Relaxed structures from a DFT study of these cases:
- H2O adsorbed on a full inhibitor layer of trichloro(propyl)silane (bound by Si(nPr)Cl3 + H* → SiC3H7Cl2* + HCl; 2.6 per nm²) on amorphous Si3N4 with 4.3 NH2 and 4.3 NH per nm²
- the reaction C3H7Cl2Si* + H2O → C3H8Cl2OSi + H* at a full inhibitor layer of trichloro(propyl)silane (bound by Si(nPr)Cl3 + H* → SiC3H7Cl2* + HCl; 2.6 per nm²) on amorphous Si3N4 with 4.3 NH2 and 4.3 NH per nm²

They can include metastable forms and reference structures, such as a clean host or a free molecule. Learned potentials proposed many of the starting structures, and made any amorphous part.

A slab (C9Cl6H48N46OSi34), relaxed in r2SCAN+rVV10 with the first 39 atoms held:
144
Lattice="10.7284 0 0 0.5929 10.8538 0 0 0 30" pbc="T T F"
H 2.188 4.547 6
H 5.754 2.33 6.18
H 10.494 4.261 6.169
H 3.997 7.335 6.398
H 6.981 8.052 6.417
H 3.483 2.948 6.589
H 6.258 10.457 6.727
H 5.228 4.859 6.786
Si 1.007 4.577 6.898
H 1.956 8.568 7.009
H 10.335 1.802 7.178
N 3.734 6.919 7.282
Si 5.192 1.868 7.478
N 3.711 2.662 7.536
N 8.811 6.255 7.483
H 2.967 10.382 7.474
N 5.474 0.144 7.553
H 8.732 0.884 7.606
H 11.187 8.916 7.608
N 0.959 6.191 7.706
Si 7.428 7.49 7.714
N 8.138 0.096 7.828
Si 4.791 5.75 7.882
Si 2.231 7.385 7.867
N 10.335 8.554 8.019
N 1.193 3.546 8.275
Si 10.277 6.88 8.401
N 3.258 10.443 8.433
Si 10.619 2.415 8.501
N 6.178 6.616 8.522
Si 6.697 0.455 8.707
N 6.376 2.136 8.839
Si 2.889 3.427 8.774
Si 9.291 9.658 8.783
Si 8.696 4.95 8.914
N 7.897 8.588 8.904
N 9.094 3.269 8.985
N 3.942 4.813 9.137
N 2.371 7.853 9.543
Si 2.271 0.798 9.616
N 0.55 1.148 9.559
Si 3.488 9.259 9.63
Si 7.489 3.034 9.844
N 9.79 5.969 9.794
N 7.274 4.745 9.89
N 3.088 2.267 10
N 4.984 8.632 10.001
Si 6.639 8.921 10.044
Si 6.427 6.206 10.218
N 7.105 10.535 10.34
N 9.647 10.542 10.299
Si 3.927 5.088 10.824
N 3.428 10.559 10.808
Si 10.528 0.279 10.882
Si 1.973 7.057 11.092
N 7.027 7.602 11.129
N 5.005 6.29 11.21
N 2.304 5.341 11.283
N 7.761 2.482 11.475
Si 10.019 5.746 11.458
Si 8.431 10.342 11.492
Si 3.657 2.456 11.627
N 4.649 3.8 11.64
Si 4.71 7.938 11.618
N 0.976 9.675 11.55
N 10.517 4.119 11.832
N 0.388 7.047 11.751
N 3.033 8.001 12.116
N 4.742 1.267 12.213
N 10.475 1.35 12.268
Si 9.427 2.775 12.286
N 8.989 8.872 12.331
Si 4.379 10.711 12.264
Si 1.457 4.268 12.405
Si 10.649 8.578 12.359
N 8.702 6.032 12.531
Si 6.441 1.755 12.553
N 2.224 2.706 12.579
H 4.973 4.078 12.563
Si 7.935 7.538 12.569
N 5.245 9.275 12.594
Si 2.159 9.381 12.777
N 7.362 0.357 12.869
Si 1.263 1.416 13.231
H 8.645 5.393 13.319
N 2.922 10.838 13.302
H 5.792 9.182 13.436
N 0.886 8.771 13.835
H 8.062 10.775 13.771
N 9.017 3.203 13.909
N 6.241 2.716 13.983
N 1.54 4.979 13.981
H 6.978 3.418 14.083
H 1.123 5.898 14.081
N 7.225 7.807 14.145
H 9.822 3.58 14.397
Cl 4.689 6.143 14.41
H 8.644 2.466 14.496
H 7.755 8.553 14.593
H 1.203 4.366 14.717
N 0.809 1.887 14.823
H 10.729 1.428 15.224
H 3.572 3.324 15.24
Si 6.353 6.926 15.32
Cl 5.058 0.206 15.384
H 1.566 1.857 15.496
Si 5.639 2.198 15.496
Si 0.558 8.907 15.46
Cl 9.799 10.347 15.796
Cl 7.427 5.302 16.003
H 2.65 5.653 15.965
H 2.587 10.073 16.043
C 4.182 3.137 16.136
Cl 10.337 7.177 16.139
H 4.531 4.123 16.458
H 2.643 8.371 16.493
H 5.164 8.688 16.499
C 2.014 9.272 16.53
C 5.865 7.905 16.806
Cl 7.196 2.12 16.868
O 2.588 5.825 16.916
H 7.645 9.133 16.889
H 3.033 1.494 16.959
H 1.671 6.091 17.04
C 3.331 2.51 17.246
H 2.417 3.105 17.337
H 5.293 7.226 17.45
C 7.055 8.506 17.564
H 7.721 7.702 17.889
C 1.695 9.627 17.984
H 1.155 10.579 18.017
H 1.016 8.88 18.409
H 6.019 10.191 18.442
H 3.65 10.449 18.428
H 4.904 1.819 18.586
C 4.024 2.465 18.601
C 6.634 9.347 18.76
C 2.955 9.711 18.835
H 4.351 3.465 18.895
H 3.47 8.749 18.853
H 7.506 9.748 19.281
H 3.348 2.091 19.372
H 6.052 8.758 19.473
H 2.728 9.994 19.864

A slab (C9Cl6H48N46OSi34), relaxed in r2SCAN+rVV10 with the first 39 atoms held:
144
Lattice="10.7284 0 0 0.5929 10.8538 0 0 0 30" pbc="T T F"
H 2.188 4.547 6
H 5.754 2.33 6.18
H 10.494 4.261 6.169
H 3.997 7.335 6.398
H 6.981 8.052 6.417
H 3.483 2.948 6.589
H 6.258 10.457 6.727
H 5.228 4.859 6.786
Si 1.007 4.577 6.898
H 1.956 8.568 7.009
H 10.335 1.802 7.178
N 3.734 6.919 7.282
Si 5.192 1.868 7.478
N 3.711 2.662 7.536
N 8.811 6.255 7.483
H 2.967 10.382 7.474
N 5.474 0.144 7.553
H 8.732 0.884 7.606
H 11.187 8.916 7.608
N 0.959 6.191 7.706
Si 7.428 7.49 7.714
N 8.138 0.096 7.828
Si 4.791 5.75 7.882
Si 2.231 7.385 7.867
N 10.335 8.554 8.019
N 1.193 3.546 8.275
Si 10.277 6.88 8.401
N 3.258 10.443 8.433
Si 10.619 2.415 8.501
N 6.178 6.616 8.522
Si 6.697 0.455 8.707
N 6.376 2.136 8.839
Si 2.889 3.427 8.774
Si 9.291 9.658 8.783
Si 8.696 4.95 8.914
N 7.897 8.588 8.904
N 9.094 3.269 8.985
N 3.942 4.813 9.137
N 2.371 7.853 9.543
Si 2.271 0.798 9.617
N 0.551 1.149 9.56
Si 3.488 9.259 9.63
Si 7.488 3.035 9.845
N 9.792 5.969 9.794
N 7.274 4.746 9.89
N 3.086 2.267 10
N 4.985 8.634 10.001
Si 6.64 8.921 10.044
Si 6.426 6.206 10.217
N 7.106 10.535 10.339
N 9.648 10.545 10.298
Si 3.926 5.088 10.822
N 3.428 10.559 10.809
Si 10.53 0.279 10.884
Si 1.973 7.059 11.094
N 7.024 7.601 11.132
N 5.001 6.292 11.201
N 2.304 5.341 11.284
N 7.759 2.486 11.478
Si 10.021 5.747 11.458
Si 8.432 10.345 11.49
Si 3.658 2.456 11.626
N 4.652 3.799 11.635
Si 4.711 7.938 11.618
N 0.976 9.675 11.554
N 10.518 4.12 11.836
N 0.389 7.048 11.753
N 3.034 8 12.121
N 4.743 1.266 12.211
N 10.476 1.353 12.27
Si 9.426 2.777 12.289
N 8.988 8.874 12.325
Si 4.379 10.71 12.265
Si 1.459 4.27 12.406
Si 10.648 8.58 12.363
N 8.704 6.032 12.53
Si 6.44 1.756 12.555
N 2.227 2.709 12.582
H 4.98 4.077 12.556
Si 7.938 7.538 12.568
N 5.244 9.273 12.597
Si 2.157 9.379 12.783
N 7.364 0.36 12.868
Si 1.264 1.418 13.23
H 8.646 5.391 13.316
N 2.92 10.839 13.301
H 5.799 9.181 13.434
N 0.879 8.772 13.841
H 8.06 10.773 13.768
N 9.012 3.206 13.912
N 6.232 2.713 13.992
N 1.537 4.988 13.983
H 6.949 3.434 14.094
H 1.1 5.9 14.073
N 7.243 7.803 14.151
Cl 4.835 5.986 14.331
H 9.817 3.575 14.405
H 8.625 2.474 14.496
H 7.765 8.556 14.598
H 1.195 4.373 14.715
N 0.815 1.891 14.826
H 10.738 1.431 15.231
Cl 5.066 0.188 15.341
Si 6.386 6.896 15.315
H 3.449 3.237 15.418
H 1.579 1.851 15.492
Si 5.621 2.183 15.495
Si 0.573 8.942 15.472
H 2.705 5.801 15.73
Cl 9.769 10.353 15.755
H 2.439 10.336 16.049
Cl 7.512 5.347 16.086
H 2.82 8.624 16.051
C 4.174 3.069 16.227
Cl 10.391 7.232 16.239
H 5.056 8.632 16.344
C 2.099 9.363 16.425
H 4.504 4.068 16.53
O 2.762 6.151 16.633
C 5.756 7.887 16.737
Cl 7.14 2.114 16.907
H 1.842 6.233 16.905
H 7.461 9.211 16.946
H 3.158 1.367 17.104
H 1.595 3.342 17.34
H 5.15 7.209 17.35
C 3.529 2.35 17.42
C 6.843 8.566 17.578
H 7.515 7.807 17.989
C 2.094 9.335 17.954
C 2.401 3.153 18.056
H 0.827 0.53 18.192
H 4.296 2.143 18.174
H 1.8 8.339 18.301
H 3.124 9.477 18.295
H 5.62 10.199 18.304
H 2.762 4.125 18.393
H 10.871 10.192 18.406
C 1.199 10.39 18.591
C 6.253 9.404 18.706
H 1.975 2.622 18.91
H 7.038 9.872 19.303
H 5.641 8.788 19.37
H 1.347 10.426 19.672

A slab (C9Cl6H46N46Si34), relaxed in r2SCAN+rVV10 with the first 39 atoms held:
141
Lattice="10.7284 0 0 0.5929 10.8538 0 0 0 30" pbc="T T F"
H 2.188 4.547 6
H 5.754 2.33 6.18
H 10.494 4.261 6.169
H 3.997 7.335 6.398
H 6.981 8.052 6.417
H 3.483 2.948 6.589
H 6.258 10.457 6.727
H 5.228 4.859 6.786
Si 1.007 4.577 6.898
H 1.956 8.568 7.009
H 10.335 1.802 7.178
N 3.734 6.919 7.282
Si 5.192 1.868 7.478
N 3.711 2.662 7.536
N 8.811 6.255 7.483
H 2.967 10.382 7.474
N 5.474 0.144 7.553
H 8.732 0.884 7.606
H 11.187 8.916 7.608
N 0.959 6.191 7.706
Si 7.428 7.49 7.714
N 8.138 0.096 7.828
Si 4.791 5.75 7.882
Si 2.231 7.385 7.867
N 10.335 8.554 8.019
N 1.193 3.546 8.275
Si 10.277 6.88 8.401
N 3.258 10.443 8.433
Si 10.619 2.415 8.501
N 6.178 6.616 8.522
Si 6.697 0.455 8.707
N 6.376 2.136 8.839
Si 2.889 3.427 8.774
Si 9.291 9.658 8.783
Si 8.696 4.95 8.914
N 7.897 8.588 8.904
N 9.094 3.269 8.985
N 3.942 4.813 9.137
N 2.371 7.853 9.543
Si 2.271 0.797 9.617
N 0.55 1.146 9.557
Si 3.489 9.258 9.631
Si 7.485 3.035 9.846
N 9.784 5.974 9.79
N 7.274 4.747 9.89
N 3.088 2.267 10.002
N 4.985 8.628 9.999
Si 6.638 8.924 10.042
Si 6.427 6.206 10.22
N 7.103 10.536 10.344
N 9.643 10.537 10.299
Si 3.925 5.086 10.824
N 3.431 10.558 10.809
Si 10.522 0.278 10.878
Si 1.977 7.052 11.084
N 7.019 7.609 11.137
N 5.01 6.282 11.221
N 2.298 5.335 11.26
N 7.747 2.489 11.482
Si 10.024 5.748 11.45
Si 8.429 10.338 11.497
Si 3.641 2.452 11.637
Si 4.721 7.936 11.621
N 0.977 9.681 11.558
N 4.631 3.8 11.661
N 0.392 7.048 11.735
N 10.519 4.117 11.798
N 3.04 7.995 12.108
N 4.738 1.269 12.221
N 10.448 1.352 12.256
Si 9.422 2.791 12.269
N 8.999 8.872 12.332
Si 4.376 10.711 12.27
Si 1.452 4.265 12.388
Si 10.659 8.572 12.359
N 8.709 6.034 12.526
Si 6.432 1.755 12.563
N 2.199 2.691 12.577
H 4.92 4.092 12.591
Si 7.945 7.539 12.567
N 5.229 9.273 12.612
Si 2.168 9.372 12.774
N 7.317 0.329 12.876
Si 1.236 1.399 13.226
H 8.657 5.385 13.307
N 2.919 10.836 13.303
H 5.863 9.216 13.394
H 7.607 0.008 13.786
N 0.909 8.737 13.829
N 9.035 3.276 13.877
N 1.563 5.002 13.927
N 6.258 2.723 14.009
H 6.904 3.515 14.016
H 1.293 5.97 14.038
N 7.232 7.816 14.142
H 9.854 3.644 14.348
H 8.622 2.596 14.502
Cl 4.689 6.125 14.544
H 7.748 8.584 14.572
H 1.315 4.463 14.745
N 0.712 1.798 14.812
H 10.561 1.393 15.105
H 3.097 3.212 15.274
Si 6.399 6.938 15.342
Cl 5.075 0.318 15.489
H 1.398 1.667 15.541
Si 0.644 8.811 15.47
Si 5.883 2.221 15.597
Cl 9.813 10.153 15.831
H 2.65 10.087 15.911
Cl 7.543 5.345 16
Cl 10.624 7.032 16.22
C 3.27 3.082 16.347
H 5.056 4.282 16.548
H 2.778 8.437 16.498
C 2.114 9.312 16.473
H 2.98 2.054 16.596
H 5.212 8.68 16.556
Cl 7.617 1.992 16.729
C 4.756 3.238 16.654
H 2.645 5.093 16.84
C 5.944 7.918 16.843
H 1.345 3.902 16.95
H 7.618 9.27 16.898
C 2.411 4.066 17.13
H 5.418 7.223 17.511
C 7.132 8.558 17.566
H 4.965 2.963 17.694
H 7.882 7.794 17.792
C 1.809 9.784 17.897
H 1.177 10.677 17.853
H 2.585 3.969 18.204
H 3.677 10.845 18.175
H 1.221 9.024 18.422
H 6.041 10.101 18.624
C 3.076 10.087 18.684
H 3.696 9.193 18.782
C 6.735 9.287 18.842
H 7.61 9.715 19.334
H 6.247 8.61 19.549
H 2.85 10.452 19.688

A slab (C6Cl4H40N46Si33), relaxed in r2SCAN+rVV10 with the first 39 atoms held:
129
Lattice="10.7284 0 0 0.5929 10.8538 0 0 0 30" pbc="T T F"
H 2.188 4.547 6
H 5.754 2.33 6.18
H 10.494 4.261 6.169
H 3.997 7.335 6.398
H 6.981 8.052 6.417
H 3.483 2.948 6.589
H 6.258 10.457 6.727
H 5.228 4.859 6.786
Si 1.007 4.577 6.898
H 1.956 8.568 7.009
H 10.335 1.802 7.178
N 3.734 6.919 7.282
Si 5.192 1.868 7.478
N 3.711 2.662 7.536
N 8.811 6.255 7.483
H 2.967 10.382 7.474
N 5.474 0.144 7.553
H 8.732 0.884 7.606
H 11.187 8.916 7.608
N 0.959 6.191 7.706
Si 7.428 7.49 7.714
N 8.138 0.096 7.828
Si 4.791 5.75 7.882
Si 2.231 7.385 7.867
N 10.335 8.554 8.019
N 1.193 3.546 8.275
Si 10.277 6.88 8.401
N 3.258 10.443 8.433
Si 10.619 2.415 8.501
N 6.178 6.616 8.522
Si 6.697 0.455 8.707
N 6.376 2.136 8.839
Si 2.889 3.427 8.774
Si 9.291 9.658 8.783
Si 8.696 4.95 8.914
N 7.897 8.588 8.904
N 9.094 3.269 8.985
N 3.942 4.813 9.137
N 2.371 7.853 9.543
Si 2.26 0.795 9.614
N 0.539 1.145 9.563
Si 3.483 9.259 9.637
Si 7.494 3.032 9.846
N 9.792 5.971 9.789
N 7.274 4.747 9.891
N 3.081 2.26 9.993
N 4.981 8.632 10.003
Si 6.631 8.922 10.028
Si 6.418 6.204 10.223
N 7.097 10.532 10.345
N 9.642 10.529 10.304
Si 3.922 5.088 10.822
N 3.407 10.56 10.812
Si 10.52 0.273 10.889
Si 1.989 7.061 11.095
N 5.004 6.282 11.226
N 6.985 7.624 11.155
N 2.302 5.343 11.271
Si 10.038 5.735 11.447
N 7.778 2.466 11.467
Si 8.423 10.32 11.493
Si 3.646 2.446 11.62
N 4.639 3.785 11.61
Si 4.75 7.945 11.642
N 0.969 9.672 11.566
N 0.4 7.042 11.746
N 10.532 4.107 11.81
N 3.052 8.015 12.118
N 4.724 1.255 12.229
N 10.454 1.343 12.278
Si 9.424 2.786 12.277
N 8.99 8.851 12.328
Si 4.344 10.707 12.276
Si 1.463 4.268 12.402
Si 10.65 8.562 12.361
Si 6.429 1.754 12.537
H 5.03 4.053 12.507
N 8.704 6.004 12.497
N 2.213 2.694 12.57
Si 7.946 7.506 12.569
N 5.189 9.274 12.69
Si 2.152 9.371 12.793
N 7.249 0.279 12.872
H 6.118 9.453 13.043
Si 1.247 1.417 13.23
H 8.655 5.352 13.278
N 2.9 10.837 13.318
H 7.73 0.135 13.75
N 0.879 8.751 13.845
N 6.231 2.762 13.894
N 9.013 3.248 13.887
N 1.573 4.992 13.947
H 6.818 3.55 14.116
H 1.302 5.957 14.073
N 7.238 7.72 14.138
H 5.358 2.766 14.396
H 9.84 3.504 14.415
H 8.463 2.615 14.454
H 7.607 8.581 14.537
Cl 4.62 6.079 14.562
N 0.797 1.893 14.825
H 1.344 4.435 14.757
H 10.73 1.419 15.233
Si 6.341 6.893 15.327
H 1.562 1.882 15.488
Si 0.545 8.883 15.47
Cl 9.77 10.338 15.782
H 2.518 10.154 16.012
Cl 7.377 5.264 16.082
Cl 10.392 7.162 16.191
H 5.429 8.9 16.315
H 2.679 8.471 16.472
C 1.998 9.331 16.519
C 5.92 8.014 16.741
H 7.904 8.847 16.982
H 5.162 7.509 17.351
C 7.116 8.421 17.608
C 1.69 9.689 17.974
H 1.028 10.56 18.002
H 7.552 7.526 18.062
H 6.323 10.333 18.258
H 3.52 10.799 18.326
H 1.135 8.871 18.445
C 6.747 9.424 18.692
H 3.608 9.104 18.792
C 2.953 9.978 18.773
H 7.624 9.71 19.277
H 6.006 9.009 19.379
H 2.724 10.25 19.804
